Relaxed surfaces of Y2Al3Si4 (Cmce)

Miller indices refer to the conventional cell with roughly a = 5.7 Å, b = 14.6 Å, c = 7.6 Å. A slab's termination, or an adsorbate's site, needn't be the most stable one. Unless it was free, the lattice is the bulk crystal's, which may come from another functional.

A (101) slab (24 Al, 32 Si and 16 Y atoms), relaxed in RPBE with the first 36 atoms held:
72
Lattice="9.7469 0 0 0 14.756 0 0 0 23.0978" pbc="T T F"
Y 9.231 5.703 9.991
Y 4.358 9.053 9.991
Si 4.564 2.744 10.146
Si 9.437 12.012 10.146
Al 0 0 10.379
Al 4.873 0 10.379
Si 7.31 0.691 10.379
Al 7.31 3.195 10.379
Al 2.437 4.183 10.379
Si 2.437 6.687 10.379
Si 7.31 8.069 10.379
Al 7.31 10.573 10.379
Al 2.437 11.561 10.379
Si 2.437 14.065 10.379
Si 0.31 2.744 10.612
Si 5.183 12.012 10.612
Y 5.389 5.703 10.766
Y 0.516 9.053 10.766
Y 2.598 1.675 12.331
Y 7.472 13.081 12.331
Si 7.677 4.634 12.486
Si 2.804 10.122 12.486
Si 5.551 0.691 12.719
Al 5.551 3.195 12.719
Al 0.677 4.183 12.719
Si 0.677 6.687 12.719
Al 3.114 7.378 12.719
Al 7.987 7.378 12.719
Si 5.551 8.069 12.719
Al 5.551 10.573 12.719
Al 0.677 11.561 12.719
Si 0.677 14.065 12.719
Si 3.424 4.634 12.952
Si 8.297 10.122 12.952
Y 8.503 1.675 13.107
Y 3.63 13.081 13.107
Si 9.01 0.598 7.907
Y 6.129 1.722 7.933
Al 4.191 4.129 7.915
Si 1.51 4.584 7.857
Si 6.384 10.172 7.857
Al 9.065 10.627 7.915
Y 1.256 13.034 7.933
Si 4.137 14.158 7.907
Al 1.662 7.324 7.983
Al 6.535 7.432 7.983
Al 9.134 3.16 8.092
Al 4.261 11.596 8.092
Si 6.98 4.569 8.183
Si 4.117 6.603 8.161
Si 8.99 8.153 8.161
Si 2.107 10.187 8.183
Y 2.236 1.75 8.543
Y 7.11 13.006 8.543
Y 5.751 5.628 14.555
Y 0.878 9.128 14.555
Si 3.871 0.775 14.937
Si 1.007 2.809 14.915
Si 5.881 11.947 14.915
Si 8.744 13.981 14.937
Al 8.6 4.218 15.006
Al 3.727 10.538 15.006
Al 6.325 0.054 15.115
Al 1.452 14.702 15.115
Si 6.477 2.794 15.241
Al 3.796 3.249 15.183
Y 1.858 5.656 15.165
Si 8.724 6.78 15.191
Si 3.851 7.976 15.191
Y 6.731 9.1 15.165
Al 8.67 11.507 15.183
Si 1.604 11.962 15.241

A (101) slab (24 Al, 32 Si and 16 Y atoms), relaxed in RPBE with the first 36 atoms held:
72
Lattice="9.7469 0 0 0 14.756 0 0 0 23.0978" pbc="T T F"
Si 1.51 4.584 6.607
Si 6.384 10.172 6.607
Si 9.01 0.598 6.657
Y 6.129 1.722 6.683
Al 4.191 4.129 6.665
Al 1.662 7.324 6.733
Al 6.535 7.432 6.733
Al 9.065 10.627 6.665
Y 1.256 13.034 6.683
Si 4.137 14.158 6.657
Al 9.134 3.16 6.842
Al 4.261 11.596 6.842
Si 6.98 4.569 6.933
Si 4.117 6.603 6.911
Si 8.99 8.153 6.911
Si 2.107 10.187 6.933
Y 2.236 1.75 7.293
Y 7.11 13.006 7.293
Y 9.231 5.703 8.741
Y 4.358 9.053 8.741
Si 4.564 2.744 8.896
Si 9.437 12.012 8.896
Al 0 0 9.129
Al 4.873 0 9.129
Si 7.31 0.691 9.129
Al 7.31 3.195 9.129
Al 2.437 4.183 9.129
Si 2.437 6.687 9.129
Si 7.31 8.069 9.129
Al 7.31 10.573 9.129
Al 2.437 11.561 9.129
Si 2.437 14.065 9.129
Si 0.31 2.744 9.362
Si 5.183 12.012 9.362
Y 5.389 5.703 9.516
Y 0.516 9.053 9.516
Y 2.548 1.709 11.042
Y 7.422 13.047 11.042
Si 7.677 4.655 11.202
Si 2.804 10.101 11.202
Si 0.81 6.649 11.289
Si 5.683 8.107 11.289
Si 5.508 0.681 11.478
Al 5.528 3.166 11.47
Al 0.583 4.159 11.456
Al 3.253 7.395 11.513
Al 8.126 7.361 11.513
Al 5.456 10.597 11.456
Al 0.655 11.59 11.47
Si 0.635 14.075 11.478
Si 3.429 4.635 11.606
Si 8.302 10.121 11.606
Y 8.469 1.635 11.812
Y 3.595 13.121 11.812
Y 5.71 5.668 13.251
Y 0.836 9.088 13.251
Si 3.853 0.792 13.649
Si 8.727 13.964 13.649
Si 0.976 2.807 13.65
Al 8.556 4.227 13.734
Al 3.682 10.529 13.734
Si 5.849 11.949 13.65
Al 6.291 0.007 13.848
Y 1.824 5.665 13.848
Y 6.698 9.091 13.848
Al 1.418 14.749 13.848
Al 3.763 3.27 13.868
Al 8.637 11.486 13.868
Si 6.446 2.785 13.967
Si 8.63 6.783 14.021
Si 3.757 7.973 14.021
Si 1.572 11.971 13.967

A (101) slab with H added as an adsorbate (24 Al, 1 H, 32 Si and 16 Y atoms), relaxed in RPBE with the first 36 atoms held:
73
Lattice="9.7469 0 0 0 14.756 0 0 0 23.0978" pbc="T T F"
Si 1.51 4.584 6.607
Si 6.384 10.172 6.607
Si 9.01 0.598 6.657
Y 6.129 1.722 6.683
Al 4.191 4.129 6.665
Al 1.662 7.324 6.733
Al 6.535 7.432 6.733
Al 9.065 10.627 6.665
Y 1.256 13.034 6.683
Si 4.137 14.158 6.657
Al 9.134 3.16 6.842
Al 4.261 11.596 6.842
Si 6.98 4.569 6.933
Si 4.117 6.603 6.911
Si 8.99 8.153 6.911
Si 2.107 10.187 6.933
Y 2.236 1.75 7.293
Y 7.11 13.006 7.293
Y 9.231 5.703 8.741
Y 4.358 9.053 8.741
Si 4.564 2.744 8.896
Si 9.437 12.012 8.896
Al 0 0 9.129
Al 4.873 0 9.129
Si 7.31 0.691 9.129
Al 7.31 3.195 9.129
Al 2.437 4.183 9.129
Si 2.437 6.687 9.129
Si 7.31 8.069 9.129
Al 7.31 10.573 9.129
Al 2.437 11.561 9.129
Si 2.437 14.065 9.129
Si 0.31 2.744 9.362
Si 5.183 12.012 9.362
Y 5.389 5.703 9.516
Y 0.516 9.053 9.516
Y 2.567 1.721 11.018
Y 7.417 13.036 11.062
Si 7.68 4.664 11.194
Si 2.774 10.114 11.216
Si 0.827 6.639 11.275
Si 5.694 8.103 11.287
Al 0.576 4.156 11.442
Al 0.633 11.605 11.449
Si 5.503 0.666 11.487
Al 5.543 3.155 11.487
Al 8.134 7.345 11.509
Al 3.269 7.378 11.528
Al 5.44 10.596 11.454
Si 0.634 14.086 11.46
Si 3.445 4.625 11.606
Si 8.307 10.106 11.599
Y 8.452 1.645 11.787
Y 3.541 13.123 11.893
Y 0.827 9.041 13.237
Y 5.721 5.656 13.252
Si 3.872 0.792 13.647
Al 1.346 0.264 13.741
Si 0.968 2.847 13.658
Al 8.54 4.22 13.736
Al 3.698 10.463 13.748
Si 5.849 11.924 13.653
Si 8.77 13.958 13.66
Y 1.839 5.643 13.844
Y 6.7 9.082 13.844
Al 8.646 11.464 13.837
Al 6.34 0.044 13.868
Al 3.793 3.269 13.885
Si 6.46 2.768 13.992
Si 8.636 6.773 14.022
Si 3.771 7.922 14.038
Si 1.626 11.873 14.079
H 1.524 12.305 15.531

A (101) slab with H added as an adsorbate (24 Al, 1 H, 32 Si and 16 Y atoms), relaxed in RPBE with the first 36 atoms held:
73
Lattice="9.7469 0 0 0 14.756 0 0 0 23.0978" pbc="T T F"
Si 1.51 4.584 6.607
Si 6.384 10.172 6.607
Si 9.01 0.598 6.657
Y 6.129 1.722 6.683
Al 4.191 4.129 6.665
Al 1.662 7.324 6.733
Al 6.535 7.432 6.733
Al 9.065 10.627 6.665
Y 1.256 13.034 6.683
Si 4.137 14.158 6.657
Al 9.134 3.16 6.842
Al 4.261 11.596 6.842
Si 6.98 4.569 6.933
Si 4.117 6.603 6.911
Si 8.99 8.153 6.911
Si 2.107 10.187 6.933
Y 2.236 1.75 7.293
Y 7.11 13.006 7.293
Y 9.231 5.703 8.741
Y 4.358 9.053 8.741
Si 4.564 2.744 8.896
Si 9.437 12.012 8.896
Al 0 0 9.129
Al 4.873 0 9.129
Si 7.31 0.691 9.129
Al 7.31 3.195 9.129
Al 2.437 4.183 9.129
Si 2.437 6.687 9.129
Si 7.31 8.069 9.129
Al 7.31 10.573 9.129
Al 2.437 11.561 9.129
Si 2.437 14.065 9.129
Si 0.31 2.744 9.362
Si 5.183 12.012 9.362
Y 5.389 5.703 9.516
Y 0.516 9.053 9.516
Y 2.535 1.702 11.046
Y 7.407 13.073 11.03
Si 7.676 4.665 11.191
Si 2.81 10.077 11.211
Si 0.824 6.651 11.284
Si 5.699 8.107 11.282
Al 5.453 10.597 11.449
Al 0.662 11.572 11.429
Si 5.504 0.686 11.481
Al 5.532 3.169 11.48
Al 0.58 4.161 11.455
Al 8.134 7.344 11.515
Al 3.27 7.379 11.513
Si 0.595 14.059 11.517
Si 3.435 4.635 11.609
Si 8.297 10.124 11.577
Y 8.447 1.655 11.802
Y 3.573 13.115 11.817
Y 5.724 5.675 13.251
Y 0.799 9.084 13.26
Si 3.843 0.797 13.642
Si 5.859 11.963 13.644
Si 0.97 2.808 13.651
Al 8.551 4.218 13.736
Al 3.674 10.528 13.726
Al 8.619 11.565 13.728
Si 8.705 14.026 13.721
Y 1.826 5.661 13.849
Al 1.417 0.009 13.87
Al 6.278 0.044 13.87
Al 3.767 3.274 13.871
Y 6.729 9.113 13.882
Si 1.585 12.005 13.949
Si 6.441 2.79 13.987
Si 8.617 6.771 14.026
Si 3.771 7.979 14.015
H 8.639 10.116 14.713

A (101) slab with S added as an adsorbate (24 Al, 1 S, 32 Si and 16 Y atoms), relaxed in RPBE with the first 36 atoms held:
73
Lattice="9.7469 0 0 0 14.756 0 0 0 23.0978" pbc="T T F"
Si 1.51 4.584 6.607
Si 6.384 10.172 6.607
Si 9.01 0.598 6.657
Y 6.129 1.722 6.683
Al 4.191 4.129 6.665
Al 1.662 7.324 6.733
Al 6.535 7.432 6.733
Al 9.065 10.627 6.665
Y 1.256 13.034 6.683
Si 4.137 14.158 6.657
Al 9.134 3.16 6.842
Al 4.261 11.596 6.842
Si 6.98 4.569 6.933
Si 4.117 6.603 6.911
Si 8.99 8.153 6.911
Si 2.107 10.187 6.933
Y 2.236 1.75 7.293
Y 7.11 13.006 7.293
Y 9.231 5.703 8.741
Y 4.358 9.053 8.741
Si 4.564 2.744 8.896
Si 9.437 12.012 8.896
Al 0 0 9.129
Al 4.873 0 9.129
Si 7.31 0.691 9.129
Al 7.31 3.195 9.129
Al 2.437 4.183 9.129
Si 2.437 6.687 9.129
Si 7.31 8.069 9.129
Al 7.31 10.573 9.129
Al 2.437 11.561 9.129
Si 2.437 14.065 9.129
Si 0.31 2.744 9.362
Si 5.183 12.012 9.362
Y 5.389 5.703 9.516
Y 0.516 9.053 9.516
Y 2.557 1.717 11.033
Y 7.416 13.066 11.037
Si 7.688 4.66 11.195
Si 0.742 6.651 11.346
Si 5.628 8.096 11.325
Si 2.778 10.122 11.264
Al 5.468 10.585 11.448
Al 0.612 11.563 11.419
Si 5.528 0.702 11.475
Al 5.542 3.179 11.48
Al 0.593 4.156 11.451
Al 3.196 7.403 11.508
Al 8.065 7.361 11.486
Si 0.625 14.063 11.492
Si 3.443 4.648 11.613
Si 8.275 10.13 11.64
Y 8.458 1.647 11.777
Y 3.623 13.146 11.791
Y 5.739 5.658 13.259
Y 0.748 9.1 13.382
Si 3.891 0.809 13.615
Si 0.999 2.795 13.648
Si 5.834 11.979 13.608
Al 8.559 4.135 13.731
Al 3.682 10.553 13.734
Si 8.756 14.057 13.699
Al 1.439 0.106 13.805
Al 8.598 11.616 13.842
Si 1.618 12.076 13.8
Al 6.322 0.063 13.872
Al 3.784 3.279 13.876
Y 1.837 5.642 13.861
Si 8.663 6.662 13.916
Si 6.438 2.759 13.989
Si 3.778 7.989 13.997
Y 6.731 9.117 13.975
S 8.803 10.023 15.447

A (101) slab with S added as an adsorbate (24 Al, 1 S, 32 Si and 16 Y atoms), relaxed in RPBE with the first 36 atoms held:
73
Lattice="9.7469 0 0 0 14.756 0 0 0 23.0978" pbc="T T F"
Si 1.51 4.584 6.607
Si 6.384 10.172 6.607
Si 9.01 0.598 6.657
Y 6.129 1.722 6.683
Al 4.191 4.129 6.665
Al 1.662 7.324 6.733
Al 6.535 7.432 6.733
Al 9.065 10.627 6.665
Y 1.256 13.034 6.683
Si 4.137 14.158 6.657
Al 9.134 3.16 6.842
Al 4.261 11.596 6.842
Si 6.98 4.569 6.933
Si 4.117 6.603 6.911
Si 8.99 8.153 6.911
Si 2.107 10.187 6.933
Y 2.236 1.75 7.293
Y 7.11 13.006 7.293
Y 9.231 5.703 8.741
Y 4.358 9.053 8.741
Si 4.564 2.744 8.896
Si 9.437 12.012 8.896
Al 0 0 9.129
Al 4.873 0 9.129
Si 7.31 0.691 9.129
Al 7.31 3.195 9.129
Al 2.437 4.183 9.129
Si 2.437 6.687 9.129
Si 7.31 8.069 9.129
Al 7.31 10.573 9.129
Al 2.437 11.561 9.129
Si 2.437 14.065 9.129
Si 0.31 2.744 9.362
Si 5.183 12.012 9.362
Y 5.389 5.703 9.516
Y 0.516 9.053 9.516
Y 2.558 1.709 11.036
Y 7.413 13.053 11.04
Si 7.685 4.668 11.206
Si 2.806 10.089 11.194
Si 0.809 6.641 11.289
Si 5.684 8.1 11.326
Si 5.504 0.677 11.481
Al 5.553 3.17 11.48
Al 0.604 4.156 11.455
Al 3.245 7.39 11.494
Al 5.466 10.598 11.456
Al 0.655 11.592 11.462
Si 0.647 14.077 11.469
Si 3.458 4.64 11.615
Al 8.142 7.392 11.563
Si 8.294 10.135 11.617
Y 8.476 1.633 11.783
Y 3.579 13.114 11.793
Y 0.836 9.104 13.233
Y 5.747 5.687 13.363
Si 3.881 0.769 13.636
Si 1.013 2.771 13.636
Si 5.838 11.977 13.644
Si 8.751 13.982 13.629
Al 8.608 4.166 13.705
Al 3.669 10.565 13.739
Al 1.433 0.007 13.835
Al 3.787 3.247 13.84
Al 8.621 11.513 13.846
Al 6.324 0.027 13.853
Y 1.86 5.651 13.863
Y 6.694 9.103 13.912
Si 6.476 2.784 13.964
Si 3.679 8.015 13.96
Si 1.542 11.988 13.973
Si 8.788 6.745 14.068
S 7.074 6.949 15.487
